Relaxed surfaces of MgTi11O20 (Cm)

Miller indices refer to the conventional cell with roughly a = 7.6 Å, b = 20.0 Å, c = 5.2 Å, beta = 111.1°. A slab's termination, or an adsorbate's site, needn't be the most stable one. Unless it was free, the lattice is the bulk crystal's, which may come from another functional.

A (010) slab (2 Mg, 40 O and 22 Ti atoms), relaxed in r2SCAN+U:
64
Lattice="7.5823 0 0 3.7519 9.9223 0 0 0 24.6979" pbc="T T F"
O 9.304 9.316 6.179
O 5.721 9.364 6.154
Mg 11.305 9.855 6.313
Ti 7.512 9.808 6.51
O 3.775 1.495 7.311
O 7.539 1.566 7.372
O 5.627 6.372 7.462
O 9.444 6.431 7.456
Ti 5.597 8.145 7.918
O 3.684 8.691 7.919
Ti 9.467 8.145 7.958
O 7.557 8.655 8
O 5.671 3.709 8.078
O 1.811 3.754 8.061
Ti 7.523 3.18 8.225
Ti 3.752 3.267 8.193
Ti 9.421 5.529 9.107
Ti 5.637 5.575 9.111
O 1.879 0.062 9.222
Ti 7.564 0.548 9.217
O 5.654 0.065 9.307
Ti 3.759 0.589 9.264
O 7.533 5.034 9.313
O 3.733 5.073 9.307
O 9.415 7.337 9.733
O 5.612 7.309 9.767
O 3.718 2.413 9.922
O 7.55 2.419 9.877
O 5.641 4.65 11.125
O 1.835 4.744 11.101
Ti 5.611 8.835 11.079
Ti 9.417 8.821 11.095
O 3.761 9.499 11.133
O 7.482 9.522 11.147
Ti 3.721 3.905 11.171
Ti 7.546 3.907 11.218
O 9.409 7.326 12.386
O 7.57 2.419 12.506
O 3.734 2.471 12.542
O 5.618 7.39 12.476
O 5.712 0.098 12.865
O 3.672 5.064 12.95
O 1.811 0.114 12.965
O 7.6 5.02 12.979
Ti 5.632 5.526 12.977
Ti 9.441 5.585 13.01
Ti 3.758 0.608 13.118
Ti 7.559 0.6 13.162
Ti 5.618 8.218 14.111
Ti 9.392 8.293 14.113
O 5.648 3.83 14.232
Ti 3.77 3.211 14.311
Ti 7.515 3.255 14.316
O 1.844 3.717 14.294
O 7.48 8.737 14.254
O 3.744 8.767 14.279
O 7.473 1.539 14.796
O 3.827 1.553 14.837
O 9.419 6.419 14.807
O 5.621 6.596 14.888
Ti 1.87 4.859 15.926
Mg 5.635 4.935 15.9
O 7.566 4.346 16.012
O 3.711 4.378 16.045

A (010) slab with H added as an adsorbate (1 H, 2 Mg, 40 O and 22 Ti atoms, net moment 1 μB), relaxed in r2SCAN+U with the first 16 atoms held:
65
Lattice="7.5823 0 0 3.7519 9.9223 0 0 0 24.6979" pbc="T T F"
O 9.304 9.316 6.179
O 5.721 9.364 6.154
Mg 11.305 9.855 6.313
Ti 7.512 9.808 6.51
O 3.775 1.495 7.311
O 7.539 1.566 7.372
O 5.627 6.372 7.462
O 9.444 6.431 7.456
Ti 5.597 8.145 7.918
O 3.684 8.691 7.919
Ti 9.467 8.145 7.958
O 7.557 8.655 8
O 5.671 3.709 8.078
O 1.811 3.754 8.061
Ti 7.523 3.18 8.225
Ti 3.752 3.267 8.193
Ti 9.429 5.54 9.119
Ti 5.639 5.577 9.101
O 1.883 0.079 9.195
Ti 7.553 0.558 9.201
O 5.641 0.07 9.287
Ti 3.759 0.59 9.269
O 3.747 5.061 9.322
O 7.527 5.038 9.38
O 9.418 7.326 9.734
O 5.619 7.301 9.766
O 7.545 2.41 9.876
O 3.728 2.445 9.951
O 3.754 9.454 11.027
O 1.924 4.57 11.063
Ti 9.431 8.821 11.129
Ti 5.566 8.852 11.057
O 7.473 9.527 11.132
Ti 3.724 3.866 11.224
Ti 7.55 3.886 11.248
O 5.551 4.546 11.158
O 9.454 7.438 12.424
O 3.747 2.503 12.509
O 7.554 2.458 12.543
O 5.593 7.431 12.466
O 5.752 0.165 12.846
O 1.765 0.173 12.926
O 7.568 5.07 12.946
Ti 3.75 0.631 12.969
O 3.692 5.013 12.983
Ti 5.631 5.579 12.989
Ti 9.411 5.598 13.091
Ti 7.544 0.692 13.274
Ti 5.6 8.291 14.088
Ti 9.389 8.38 14.132
O 7.449 8.88 14.236
O 5.683 3.948 14.274
O 3.759 8.851 14.327
Ti 3.755 3.429 14.382
Ti 7.503 3.367 14.393
O 1.788 3.762 14.363
O 3.864 1.581 14.893
O 7.456 1.614 14.87
O 9.354 6.584 14.928
O 5.639 6.684 14.887
H 3.59 1.089 15.665
Ti 9.458 4.996 15.939
Mg 5.652 5.055 15.946
O 7.553 4.439 16.066
O 3.726 4.538 16.134

A (010) slab with H added as an adsorbate (1 H, 2 Mg, 40 O and 22 Ti atoms, net moment 1 μB), relaxed in r2SCAN+U with the first 16 atoms held:
65
Lattice="7.5823 0 0 3.7519 9.9223 0 0 0 24.6979" pbc="T T F"
O 9.304 9.316 6.179
O 5.721 9.364 6.154
Mg 11.305 9.855 6.313
Ti 7.512 9.808 6.51
O 3.775 1.495 7.311
O 7.539 1.566 7.372
O 5.627 6.372 7.462
O 9.444 6.431 7.456
Ti 5.597 8.145 7.918
O 3.684 8.691 7.919
Ti 9.467 8.145 7.958
O 7.557 8.655 8
O 5.671 3.709 8.078
O 1.811 3.754 8.061
Ti 7.523 3.18 8.225
Ti 3.752 3.267 8.193
Ti 9.441 5.543 9.122
Ti 5.619 5.579 9.101
O 1.88 0.062 9.221
Ti 7.558 0.534 9.227
O 5.652 0.064 9.306
Ti 3.761 0.582 9.285
O 3.743 5.066 9.299
O 7.524 5.039 9.357
O 9.424 7.328 9.73
O 5.602 7.299 9.773
O 3.726 2.441 9.936
O 7.547 2.412 9.881
O 1.913 4.585 11.073
Ti 5.621 8.831 11.087
Ti 9.41 8.813 11.142
O 3.76 9.503 11.141
O 7.473 9.516 11.139
Ti 7.549 3.913 11.163
O 5.553 4.537 11.171
Ti 3.715 3.819 11.262
O 9.405 7.384 12.388
O 7.583 2.383 12.494
O 3.708 2.486 12.493
O 5.589 7.373 12.478
O 5.7 0.119 12.878
O 7.574 4.996 12.905
O 1.806 0.097 12.963
O 3.682 4.989 13.034
Ti 5.624 5.518 13.01
Ti 9.428 5.561 13.096
Ti 7.544 0.54 13.196
Ti 3.745 0.614 13.218
Ti 5.618 8.219 14.104
Ti 9.365 8.294 14.117
Ti 7.511 3.205 14.159
O 5.738 3.879 14.336
O 7.459 8.716 14.276
O 3.74 8.76 14.292
Ti 3.75 3.275 14.417
O 1.725 3.765 14.49
O 3.811 1.514 14.838
O 7.462 1.524 14.793
O 5.647 6.604 14.904
O 9.364 6.501 15.005
Ti 1.997 4.992 16.019
Mg 5.626 5.002 15.971
O 3.761 4.462 16.219
O 7.496 4.377 16.456
H 7.503 3.626 17.059

A (010) slab with H added as an adsorbate (1 H, 2 Mg, 40 O and 22 Ti atoms, net moment 1 μB), relaxed in r2SCAN+U with the first 16 atoms held:
65
Lattice="7.5823 0 0 3.7519 9.9223 0 0 0 24.6979" pbc="T T F"
O 9.304 9.316 6.179
O 5.721 9.364 6.154
Mg 11.305 9.855 6.313
Ti 7.512 9.808 6.51
O 3.775 1.495 7.311
O 7.539 1.566 7.372
O 5.627 6.372 7.462
O 9.444 6.431 7.456
Ti 5.597 8.145 7.918
O 3.684 8.691 7.919
Ti 9.467 8.145 7.958
O 7.557 8.655 8
O 5.671 3.709 8.078
O 1.811 3.754 8.061
Ti 7.523 3.18 8.225
Ti 3.752 3.267 8.193
Ti 9.417 5.54 9.135
Ti 5.637 5.573 9.11
O 1.877 0.062 9.227
Ti 7.56 0.547 9.205
O 5.659 0.074 9.309
Ti 3.764 0.588 9.25
O 7.525 5.029 9.312
O 3.741 5.071 9.311
O 9.415 7.342 9.729
O 5.612 7.311 9.774
O 3.723 2.408 9.924
O 7.55 2.411 9.88
O 5.648 4.646 11.135
O 1.827 4.69 11.054
Ti 5.647 8.837 11.068
Ti 9.391 8.836 11.129
O 7.477 9.552 11.131
Ti 3.718 3.899 11.151
Ti 7.548 3.893 11.215
O 3.767 9.545 11.19
O 9.396 7.422 12.381
O 3.723 2.423 12.543
O 7.555 2.399 12.543
O 5.619 7.411 12.483
O 5.629 0.164 12.878
O 1.881 0.157 12.962
Ti 7.556 0.598 13.006
O 3.696 5.002 12.951
O 7.583 4.996 13.005
Ti 5.626 5.539 12.977
Ti 9.453 5.588 13.045
Ti 3.756 0.658 13.177
Ti 5.624 8.241 14.114
Ti 9.403 8.3 14.119
Ti 3.771 3.272 14.324
Ti 7.534 3.413 14.333
O 5.602 3.87 14.27
O 3.76 8.841 14.258
O 7.478 8.787 14.262
O 1.895 3.702 14.391
O 3.838 1.536 14.822
O 7.452 1.514 14.83
O 5.607 6.645 14.92
O 9.442 6.516 14.954
H 7.543 1.054 15.664
Mg 5.64 4.977 15.929
O 7.565 4.416 16.025
Ti 1.935 4.942 15.958
O 3.742 4.377 16.111

A (010) slab with H added as an adsorbate (1 H, 2 Mg, 40 O and 22 Ti atoms, net moment 1 μB), relaxed in r2SCAN+U with the first 16 atoms held:
65
Lattice="7.5823 0 0 3.7519 9.9223 0 0 0 24.6979" pbc="T T F"
O 9.304 9.316 6.179
O 5.721 9.364 6.154
Mg 11.305 9.855 6.313
Ti 7.512 9.808 6.51
O 3.775 1.495 7.311
O 7.539 1.566 7.372
O 5.627 6.372 7.462
O 9.444 6.431 7.456
Ti 5.597 8.145 7.918
O 3.684 8.691 7.919
Ti 9.467 8.145 7.958
O 7.557 8.655 8
O 5.671 3.709 8.078
O 1.811 3.754 8.061
Ti 7.523 3.18 8.225
Ti 3.752 3.267 8.193
Ti 9.42 5.539 9.124
Ti 5.629 5.573 9.103
O 1.886 0.064 9.221
Ti 7.558 0.541 9.203
O 5.653 0.069 9.292
Ti 3.766 0.602 9.272
O 3.74 5.066 9.319
O 7.522 5.027 9.37
O 9.414 7.33 9.726
O 5.605 7.3 9.773
O 7.547 2.401 9.864
O 3.733 2.45 9.946
O 1.892 4.564 11.047
O 5.567 4.541 11.147
Ti 5.651 8.843 11.068
Ti 9.391 8.83 11.126
O 7.48 9.562 11.12
Ti 3.705 3.885 11.229
Ti 7.542 3.858 11.244
O 3.755 9.538 11.155
O 9.371 7.417 12.365
O 7.55 2.37 12.518
O 3.695 2.555 12.51
O 5.615 7.412 12.458
O 5.683 0.143 12.849
O 1.819 0.113 12.908
O 3.686 5.066 12.912
Ti 7.544 0.567 12.986
O 7.576 5.004 12.979
Ti 5.622 5.554 12.981
Ti 9.43 5.601 13.101
Ti 3.746 0.651 13.186
Ti 5.612 8.257 14.095
Ti 9.374 8.305 14.106
O 5.582 3.929 14.269
O 3.741 8.84 14.267
O 7.457 8.777 14.277
Ti 3.76 3.34 14.376
Ti 7.517 3.394 14.355
O 1.89 3.792 14.387
O 7.467 1.486 14.816
O 3.829 1.626 14.824
O 9.439 6.521 14.948
O 5.595 6.65 14.885
H 7.464 0.965 15.619
Mg 5.626 5.015 15.945
Ti 9.434 4.945 16.013
O 3.721 4.419 16.106
O 7.544 4.47 16.097

A (010) slab with H added as an adsorbate (1 H, 2 Mg, 40 O and 22 Ti atoms, net moment 1 μB), relaxed in r2SCAN+U with the first 16 atoms held:
65
Lattice="7.5823 0 0 3.7519 9.9223 0 0 0 24.6979" pbc="T T F"
O 9.304 9.316 6.179
O 5.721 9.364 6.154
Mg 11.305 9.855 6.313
Ti 7.512 9.808 6.51
O 3.775 1.495 7.311
O 7.539 1.566 7.372
O 5.627 6.372 7.462
O 9.444 6.431 7.456
Ti 5.597 8.145 7.918
O 3.684 8.691 7.919
Ti 9.467 8.145 7.958
O 7.557 8.655 8
O 5.671 3.709 8.078
O 1.811 3.754 8.061
Ti 7.523 3.18 8.225
Ti 3.752 3.267 8.193
Ti 9.416 5.527 9.107
Ti 5.641 5.572 9.112
O 1.877 0.065 9.21
Ti 3.762 0.589 9.242
Ti 7.567 0.552 9.209
O 5.657 0.066 9.297
O 7.533 5.036 9.316
O 3.731 5.068 9.316
O 9.414 7.335 9.732
O 5.609 7.31 9.765
O 3.717 2.404 9.924
O 7.552 2.419 9.873
O 1.832 4.739 11.119
O 5.641 4.654 11.129
Ti 5.656 8.839 11.069
Ti 9.396 8.823 11.084
O 3.767 9.476 11.125
O 7.487 9.527 11.098
Ti 3.724 3.891 11.166
Ti 7.539 3.894 11.255
O 9.409 7.331 12.379
O 7.511 2.444 12.514
O 5.683 7.401 12.474
O 3.762 2.434 12.553
O 5.585 0.094 12.86
O 3.68 5.058 12.944
O 1.963 0.128 12.968
Ti 7.569 0.602 12.972
O 7.602 5.045 13.036
Ti 5.628 5.545 12.975
Ti 9.452 5.593 13.017
Ti 3.771 0.661 13.202
Ti 5.658 8.245 14.102
Ti 9.441 8.307 14.099
O 3.775 8.806 14.231
O 1.906 3.77 14.28
O 5.591 3.915 14.254
O 7.514 8.779 14.309
Ti 3.774 3.294 14.357
Ti 7.52 3.394 14.361
O 3.821 1.562 14.847
O 9.466 6.448 14.812
O 7.479 1.547 14.911
O 5.613 6.65 14.916
H 7.851 1.087 15.663
Ti 9.398 4.89 15.936
Mg 5.613 4.991 15.944
O 3.707 4.37 16.073
O 7.547 4.459 16.157

A (010) slab with H added as an adsorbate (1 H, 2 Mg, 40 O and 22 Ti atoms, net moment 1 μB), relaxed in r2SCAN+U with the first 16 atoms held:
65
Lattice="7.5823 0 0 3.7519 9.9223 0 0 0 24.6979" pbc="T T F"
O 9.304 9.316 6.179
O 5.721 9.364 6.154
Mg 11.305 9.855 6.313
Ti 7.512 9.808 6.51
O 3.775 1.495 7.311
O 7.539 1.566 7.372
O 5.627 6.372 7.462
O 9.444 6.431 7.456
Ti 5.597 8.145 7.918
O 3.684 8.691 7.919
Ti 9.467 8.145 7.958
O 7.557 8.655 8
O 5.671 3.709 8.078
O 1.811 3.754 8.061
Ti 7.523 3.18 8.225
Ti 3.752 3.267 8.193
Ti 9.41 5.543 9.116
Ti 5.653 5.577 9.1
O 1.887 0.069 9.215
Ti 7.56 0.545 9.211
O 5.643 0.064 9.302
Ti 3.762 0.589 9.298
O 3.746 5.063 9.343
O 7.526 5.035 9.369
O 9.408 7.327 9.728
O 5.632 7.297 9.767
O 7.543 2.408 9.863
O 3.728 2.453 9.95
O 1.897 4.577 11.064
Ti 5.588 8.832 11.08
Ti 9.42 8.815 11.135
O 3.762 9.426 11.052
Ti 3.714 3.921 11.162
O 5.577 4.535 11.155
O 7.48 9.546 11.173
Ti 7.551 3.847 11.279
O 9.387 7.393 12.388
O 7.57 2.388 12.493
O 3.698 2.51 12.467
O 5.656 7.383 12.473
O 5.741 0.125 12.866
O 3.693 5.026 12.903
O 1.8 0.106 12.951
O 7.591 4.995 13.04
Ti 5.637 5.536 12.995
Ti 3.759 0.564 13.146
Ti 9.426 5.582 13.111
Ti 7.56 0.639 13.242
Ti 5.612 8.239 14.101
Ti 9.402 8.32 14.112
Ti 3.769 3.244 14.184
O 5.554 3.915 14.322
O 7.474 8.741 14.288
O 3.754 8.755 14.282
Ti 7.521 3.293 14.408
O 1.952 3.788 14.491
O 7.501 1.494 14.837
O 3.85 1.588 14.78
O 5.582 6.625 14.905
O 9.478 6.523 15.01
Mg 5.648 5.026 15.965
Ti 9.269 5.013 16.014
O 7.508 4.467 16.22
O 3.781 4.375 16.421
H 3.77 3.619 17.019

A (010) slab with H added as an adsorbate (1 H, 2 Mg, 40 O and 22 Ti atoms, net moment 1 μB), relaxed in r2SCAN+U with the first 16 atoms held:
65
Lattice="7.5823 0 0 3.7519 9.9223 0 0 0 24.6979" pbc="T T F"
O 9.304 9.316 6.179
O 5.721 9.364 6.154
Mg 11.305 9.855 6.313
Ti 7.512 9.808 6.51
O 3.775 1.495 7.311
O 7.539 1.566 7.372
O 5.627 6.372 7.462
O 9.444 6.431 7.456
Ti 5.597 8.145 7.918
O 3.684 8.691 7.919
Ti 9.467 8.145 7.958
O 7.557 8.655 8
O 5.671 3.709 8.078
O 1.811 3.754 8.061
Ti 7.523 3.18 8.225
Ti 3.752 3.267 8.193
Ti 9.421 5.531 9.091
Ti 5.638 5.576 9.113
O 1.879 0.063 9.221
Ti 7.562 0.546 9.218
O 5.654 0.054 9.309
Ti 3.76 0.587 9.267
O 7.535 5.033 9.315
O 3.73 5.073 9.31
O 9.416 7.329 9.738
O 5.615 7.311 9.766
O 3.727 2.411 9.919
O 7.547 2.417 9.874
O 1.834 4.736 11.114
O 5.642 4.659 11.123
Ti 5.61 8.84 11.084
Ti 9.418 8.81 11.108
O 3.758 9.487 11.124
Ti 3.737 3.901 11.175
Ti 7.529 3.899 11.219
O 7.486 9.52 11.152
O 9.404 7.318 12.421
O 7.551 2.425 12.497
O 3.75 2.49 12.537
O 5.622 7.4 12.484
O 5.72 0.093 12.877
O 3.687 5.089 12.941
Ti 9.442 5.537 12.944
O 1.807 0.125 12.963
O 7.584 5.033 12.973
Ti 5.631 5.538 12.988
Ti 3.759 0.626 13.123
Ti 7.565 0.617 13.182
Ti 5.618 8.23 14.122
Ti 9.39 8.315 14.131
O 1.842 3.785 14.246
Ti 3.75 3.247 14.32
Ti 7.535 3.294 14.322
O 5.647 3.847 14.256
O 3.745 8.779 14.287
O 7.483 8.751 14.258
O 3.791 1.589 14.838
O 7.509 1.566 14.796
O 9.431 6.423 14.86
O 5.625 6.599 14.881
Mg 5.634 4.959 15.931
O 3.661 4.419 15.985
O 7.605 4.378 15.965
Ti 9.446 5.023 15.987
H 9.381 5.613 17.619

A (010) slab with H added as an adsorbate (1 H, 2 Mg, 40 O and 22 Ti atoms, net moment 1 μB), relaxed in r2SCAN+U with the first 16 atoms held:
65
Lattice="7.5823 0 0 3.7519 9.9223 0 0 0 24.6979" pbc="T T F"
O 9.304 9.316 6.179
O 5.721 9.364 6.154
Mg 11.305 9.855 6.313
Ti 7.512 9.808 6.51
O 3.775 1.495 7.311
O 7.539 1.566 7.372
O 5.627 6.372 7.462
O 9.444 6.431 7.456
Ti 5.597 8.145 7.918
O 3.684 8.691 7.919
Ti 9.467 8.145 7.958
O 7.557 8.655 8
O 5.671 3.709 8.078
O 1.811 3.754 8.061
Ti 7.523 3.18 8.225
Ti 3.752 3.267 8.193
Ti 9.414 5.525 9.106
Ti 5.644 5.569 9.109
O 1.881 0.059 9.22
Ti 7.567 0.551 9.213
O 5.651 0.063 9.31
Ti 3.761 0.587 9.258
O 7.534 5.039 9.308
O 3.733 5.068 9.311
O 9.41 7.337 9.735
O 5.62 7.308 9.768
O 3.714 2.407 9.924
O 7.55 2.421 9.865
O 1.84 4.748 11.113
O 5.635 4.652 11.129
Ti 5.626 8.831 11.071
Ti 9.404 8.817 11.091
O 3.766 9.469 11.111
Ti 3.724 3.894 11.156
O 7.483 9.541 11.156
Ti 7.544 3.893 11.259
O 9.415 7.332 12.39
O 3.742 2.415 12.543
O 7.544 2.468 12.491
O 5.64 7.399 12.487
O 5.625 0.114 12.891
O 3.681 5.037 12.944
O 1.903 0.147 12.989
O 7.605 5.062 13.033
Ti 5.628 5.532 12.974
Ti 9.451 5.585 13.011
Ti 7.561 0.581 13.062
Ti 3.761 0.645 13.181
Ti 5.631 8.219 14.123
Ti 9.433 8.282 14.119
Ti 3.774 3.278 14.342
Ti 7.524 3.37 14.313
O 1.903 3.774 14.297
O 5.586 3.891 14.254
O 3.762 8.731 14.312
O 7.499 8.784 14.279
O 3.823 1.544 14.831
O 9.457 6.426 14.812
O 7.456 1.505 14.889
O 5.641 6.621 14.92
H 7.564 1.031 15.715
Mg 5.629 4.965 15.938
Ti 9.425 4.876 15.958
O 3.717 4.357 16.088
O 7.564 4.444 16.112

A (010) slab with H added as an adsorbate (1 H, 2 Mg, 40 O and 22 Ti atoms, net moment 1 μB), relaxed in r2SCAN+U with the first 16 atoms held:
65
Lattice="7.5823 0 0 3.7519 9.9223 0 0 0 24.6979" pbc="T T F"
O 9.304 9.316 6.179
O 5.721 9.364 6.154
Mg 11.305 9.855 6.313
Ti 7.512 9.808 6.51
O 3.775 1.495 7.311
O 7.539 1.566 7.372
O 5.627 6.372 7.462
O 9.444 6.431 7.456
Ti 5.597 8.145 7.918
O 3.684 8.691 7.919
Ti 9.467 8.145 7.958
O 7.557 8.655 8
O 5.671 3.709 8.078
O 1.811 3.754 8.061
Ti 7.523 3.18 8.225
Ti 3.752 3.267 8.193
Ti 9.418 5.526 9.112
Ti 5.635 5.57 9.111
O 1.879 0.061 9.225
Ti 7.566 0.547 9.206
O 5.659 0.068 9.305
Ti 3.764 0.598 9.253
O 7.53 5.028 9.315
O 3.732 5.072 9.308
O 9.413 7.337 9.732
O 5.61 7.308 9.769
O 3.717 2.412 9.923
O 7.552 2.416 9.868
O 5.638 4.649 11.131
O 1.828 4.739 11.101
Ti 5.646 8.834 11.07
Ti 9.404 8.821 11.09
O 7.487 9.535 11.129
Ti 3.715 3.909 11.185
Ti 7.544 3.895 11.232
O 3.761 9.513 11.165
O 9.413 7.346 12.384
O 7.558 2.365 12.481
O 5.617 7.407 12.473
O 3.727 2.5 12.563
O 1.829 0.115 12.941
O 5.692 0.109 12.854
O 3.665 5.092 12.942
Ti 7.564 0.563 13.019
O 7.589 5.086 12.959
Ti 5.614 5.546 12.973
Ti 9.436 5.603 13.03
Ti 3.757 0.648 13.132
Ti 5.625 8.235 14.108
Ti 9.386 8.311 14.105
Ti 7.488 3.358 14.256
O 1.841 3.781 14.297
O 5.616 3.885 14.253
O 3.749 8.803 14.278
O 7.48 8.763 14.268
Ti 3.745 3.262 14.361
O 7.48 1.457 14.842
O 9.432 6.452 14.804
O 3.801 1.589 14.862
O 5.607 6.63 14.899
H 7.596 0.962 15.655
Mg 5.628 4.975 15.937
Ti 9.387 4.9 15.965
O 3.696 4.398 16.063
O 7.562 4.446 16.158

A (010) slab with H added as an adsorbate (1 H, 2 Mg, 40 O and 22 Ti atoms, net moment 1 μB), relaxed in r2SCAN+U with the first 16 atoms held:
65
Lattice="7.5823 0 0 3.7519 9.9223 0 0 0 24.6979" pbc="T T F"
O 9.304 9.316 6.179
O 5.721 9.364 6.154
Mg 11.305 9.855 6.313
Ti 7.512 9.808 6.51
O 3.775 1.495 7.311
O 7.539 1.566 7.372
O 5.627 6.372 7.462
O 9.444 6.431 7.456
Ti 5.597 8.145 7.918
O 3.684 8.691 7.919
Ti 9.467 8.145 7.958
O 7.557 8.655 8
O 5.671 3.709 8.078
O 1.811 3.754 8.061
Ti 7.523 3.18 8.225
Ti 3.752 3.267 8.193
Ti 9.416 5.525 9.111
Ti 5.635 5.57 9.112
O 1.879 0.064 9.222
Ti 7.565 0.548 9.201
Ti 3.762 0.605 9.248
O 5.659 0.069 9.3
O 7.531 5.026 9.312
O 3.731 5.073 9.311
O 9.412 7.336 9.731
O 5.609 7.308 9.768
O 3.721 2.416 9.923
O 7.552 2.412 9.873
O 1.819 4.745 11.106
O 5.651 4.655 11.126
Ti 5.656 8.836 11.069
Ti 9.394 8.821 11.084
O 7.484 9.54 11.12
Ti 3.719 3.923 11.19
Ti 7.542 3.887 11.235
O 3.758 9.513 11.157
O 9.369 7.352 12.384
O 7.553 2.377 12.511
O 5.643 7.413 12.477
O 3.728 2.532 12.568
O 5.689 0.117 12.83
O 1.826 0.124 12.923
O 3.676 5.148 12.915
Ti 7.56 0.573 12.97
O 7.601 5.016 13.005
Ti 5.629 5.546 12.975
Ti 9.453 5.606 13.03
Ti 3.756 0.667 13.129
Ti 5.623 8.258 14.108
Ti 9.377 8.333 14.098
Ti 7.522 3.393 14.349
O 1.901 3.844 14.309
O 5.584 3.944 14.268
O 3.741 8.837 14.267
O 7.475 8.789 14.271
Ti 3.772 3.284 14.367
O 7.462 1.486 14.811
O 9.441 6.472 14.798
O 3.822 1.614 14.868
O 5.605 6.673 14.925
H 7.51 0.961 15.61
Mg 5.621 5.014 15.945
Ti 9.443 4.929 15.975
O 3.707 4.431 16.128
O 7.56 4.47 16.108

A (010) slab with H added as an adsorbate (1 H, 2 Mg, 40 O and 22 Ti atoms, net moment 1 μB), relaxed in r2SCAN+U with the first 16 atoms held:
65
Lattice="7.5823 0 0 3.7519 9.9223 0 0 0 24.6979" pbc="T T F"
O 9.304 9.316 6.179
O 5.721 9.364 6.154
Mg 11.305 9.855 6.313
Ti 7.512 9.808 6.51
O 3.775 1.495 7.311
O 7.539 1.566 7.372
O 5.627 6.372 7.462
O 9.444 6.431 7.456
Ti 5.597 8.145 7.918
O 3.684 8.691 7.919
Ti 9.467 8.145 7.958
O 7.557 8.655 8
O 5.671 3.709 8.078
O 1.811 3.754 8.061
Ti 7.523 3.18 8.225
Ti 3.752 3.267 8.193
Ti 9.422 5.537 9.131
Ti 5.643 5.575 9.108
O 1.881 0.074 9.212
Ti 7.552 0.557 9.203
O 5.641 0.073 9.301
Ti 3.759 0.591 9.258
O 7.528 5.038 9.34
O 3.747 5.057 9.322
O 9.413 7.334 9.734
O 5.621 7.307 9.769
O 3.722 2.427 9.939
O 7.547 2.417 9.877
O 5.607 4.609 11.149
O 1.878 4.654 11.056
Ti 5.559 8.847 11.059
Ti 9.429 8.824 11.132
O 3.754 9.472 11.064
Ti 3.729 3.878 11.184
Ti 7.557 3.903 11.236
O 7.472 9.557 11.181
O 9.433 7.438 12.427
O 3.753 2.485 12.534
O 7.565 2.453 12.534
O 5.613 7.435 12.477
O 5.73 0.182 12.845
O 1.791 0.183 12.927
Ti 3.743 0.615 12.98
O 3.699 5.009 12.979
O 7.576 5.048 12.974
Ti 5.643 5.574 12.982
Ti 9.418 5.592 13.068
Ti 7.545 0.688 13.241
Ti 5.601 8.281 14.105
Ti 9.381 8.376 14.134
Ti 3.761 3.409 14.307
O 5.674 3.917 14.27
O 3.757 8.849 14.303
O 7.446 8.869 14.28
Ti 7.509 3.352 14.367
O 1.811 3.726 14.374
O 3.862 1.536 14.825
O 7.453 1.599 14.846
O 9.375 6.581 14.934
O 5.628 6.674 14.898
H 3.682 1.039 15.623
Mg 5.647 5.032 15.93
Ti 9.457 4.988 15.921
O 7.558 4.432 16.039
O 3.72 4.487 16.077

A (010) slab with H added as an adsorbate (1 H, 2 Mg, 40 O and 22 Ti atoms, net moment 1 μB), relaxed in r2SCAN+U with the first 16 atoms held:
65
Lattice="7.5823 0 0 3.7519 9.9223 0 0 0 24.6979" pbc="T T F"
O 9.304 9.316 6.179
O 5.721 9.364 6.154
Mg 11.305 9.855 6.313
Ti 7.512 9.808 6.51
O 3.775 1.495 7.311
O 7.539 1.566 7.372
O 5.627 6.372 7.462
O 9.444 6.431 7.456
Ti 5.597 8.145 7.918
O 3.684 8.691 7.919
Ti 9.467 8.145 7.958
O 7.557 8.655 8
O 5.671 3.709 8.078
O 1.811 3.754 8.061
Ti 7.523 3.18 8.225
Ti 3.752 3.267 8.193
Ti 9.426 5.529 9.106
Ti 5.638 5.574 9.113
O 1.876 0.071 9.204
Ti 3.755 0.592 9.245
Ti 7.561 0.56 9.205
O 5.65 0.07 9.295
O 7.536 5.035 9.325
O 3.733 5.067 9.315
O 9.415 7.336 9.733
O 5.62 7.31 9.764
O 3.719 2.407 9.918
O 7.55 2.422 9.885
O 1.849 4.747 11.128
O 5.635 4.664 11.138
Ti 5.579 8.847 11.064
Ti 9.427 8.829 11.08
O 3.757 9.47 11.064
O 7.478 9.514 11.13
Ti 3.732 3.88 11.203
Ti 7.544 3.914 11.226
O 9.42 7.347 12.391
O 7.545 2.454 12.535
O 5.602 7.422 12.482
O 3.779 2.453 12.551
O 5.75 0.111 12.852
O 1.768 0.146 12.961
Ti 3.754 0.63 12.974
O 3.674 5.058 13.02
O 7.592 5.075 12.968
Ti 5.635 5.563 12.98
Ti 9.42 5.606 13.01
Ti 7.549 0.675 13.24
Ti 5.602 8.27 14.106
Ti 9.387 8.334 14.106
O 1.792 3.808 14.293
O 5.684 3.935 14.264
O 3.737 8.81 14.322
O 7.475 8.83 14.251
Ti 7.506 3.345 14.367
Ti 3.757 3.408 14.358
O 9.395 6.467 14.807
O 3.811 1.573 14.928
O 7.481 1.598 14.85
O 5.639 6.671 14.918
H 3.57 1.112 15.73
Ti 1.884 4.926 15.951
Mg 5.652 5.021 15.95
O 7.564 4.399 16.078
O 3.727 4.488 16.164
